Relaxed surfaces of Ag7Se4O16 (Pm)

Miller indices refer to the conventional cell with roughly a = 10.1 Å, b = 7.0 Å, c = 5.5 Å, beta = 90.5°. A slab's termination, or an adsorbate's site, needn't be the most stable one. Unless it was free, the lattice is the bulk crystal's, which may come from another functional.

A (010) slab (28 Ag, 64 O and 16 Se atoms, net moment 3.1 μB), relaxed in r2SCAN with the first 82 atoms held:
108
Lattice="9.9901 0 0 -0.1664 11.0419 0 0 0 28.7061" pbc="T T F"
O 8.498 3.811 6.405
O 8.951 9.134 6.392
O 3.387 10.004 6.424
O 2.76 3.745 6.612
Ag 0.188 5.081 6.756
Ag 3.752 7.984 6.796
O 4.405 5.947 6.904
Se 3.149 4.99 7.543
Ag 6.481 5.938 7.548
O 1.911 6.122 7.555
O 6.535 8.598 7.593
O 4.201 1.23 7.659
O 8.011 1.467 7.748
Se 8.227 8.49 7.661
Ag 6.101 10.925 7.675
Se 3.031 10.967 7.736
O 1.596 0.247 7.786
Se 7.921 3.092 7.778
O 8.499 6.828 7.82
O 6.339 3.633 7.932
O 8.743 3.701 9.099
O 3.571 4.588 9.099
O 8.66 9.222 9.099
O 3.488 10.109 9.099
Ag 4.923 2.743 9.508
Ag 0.02 5.518 9.522
Ag 4.84 8.264 9.508
Ag -0.063 11.039 9.522
O 1.081 1.943 9.947
O 0.998 7.464 9.947
O 6.191 0.777 9.97
O 6.108 6.298 9.97
Se 6.839 0.055 11.309
O 8.5 0.336 11.309
O 3.375 2.352 11.309
Se 1.717 2.613 11.309
Ag 8.608 2.776 11.309
O 6.44 3.954 11.309
O 1.388 4.238 11.309
Ag 3.518 5.463 11.309
Se 6.756 5.576 11.309
O 8.417 5.857 11.309
O 3.291 7.873 11.309
Se 1.634 8.134 11.309
Ag 8.524 8.297 11.309
O 6.357 9.475 11.309
O 1.305 9.759 11.309
Ag 3.434 10.984 11.309
O 6.191 0.777 12.648
O 6.108 6.298 12.648
O 1.081 1.943 12.671
O 0.998 7.464 12.671
Ag 4.923 2.743 13.11
Ag 0.02 5.518 13.096
Ag 4.84 8.264 13.11
Ag -0.063 11.039 13.096
O 8.743 3.701 13.52
O 3.571 4.588 13.52
O 8.66 9.222 13.52
O 3.488 10.109 13.52
Ag 6.365 0.07 14.882
O 8.531 1.341 14.882
O 3.813 1.383 14.882
Se 8.176 2.944 14.882
O 6.512 3.155 14.882
O 1.401 5.39 14.882
Se 3.076 5.393 14.882
Ag 6.282 5.591 14.882
O 3.729 6.904 14.882
O 8.448 6.862 14.882
Se 8.093 8.465 14.882
O 6.429 8.676 14.882
O 1.318 10.911 14.882
Se 2.993 10.914 14.882
O 8.743 3.701 16.244
O 3.571 4.588 16.244
O 8.66 9.222 16.244
O 3.488 10.109 16.244
Ag 4.923 2.743 16.654
Ag 0.02 5.518 16.668
Ag 4.84 8.264 16.654
Ag -0.063 11.039 16.668
O 6.331 0.861 17.103
O 6.102 6.29 17.108
O 1.676 1.256 17.692
O 0.153 7.351 17.971
O 2.78 8.005 18.106
O 1.26 3.877 18.322
O 6.184 9.424 18.29
Ag 8.268 2.817 18.442
Ag 8.103 8.196 18.374
Se 6.302 0.021 18.536
O 6.259 3.898 18.451
Ag 2.879 10.458 18.515
Se 6.241 5.597 18.609
Ag 3.041 5.138 18.764
Se 1.378 2.34 18.925
Se 1.42 7.753 18.996
O 7.659 6.048 19.274
O 4.949 0.448 19.376
O 7.621 0.508 19.416
Ag 4.558 2.853 19.429
O 4.933 5.958 19.535
Ag 9.332 10.495 19.459
O 9.945 1.914 19.642
O 1.047 9.247 19.684
O 2.584 2.21 20.043
O 1.641 6.597 20.112
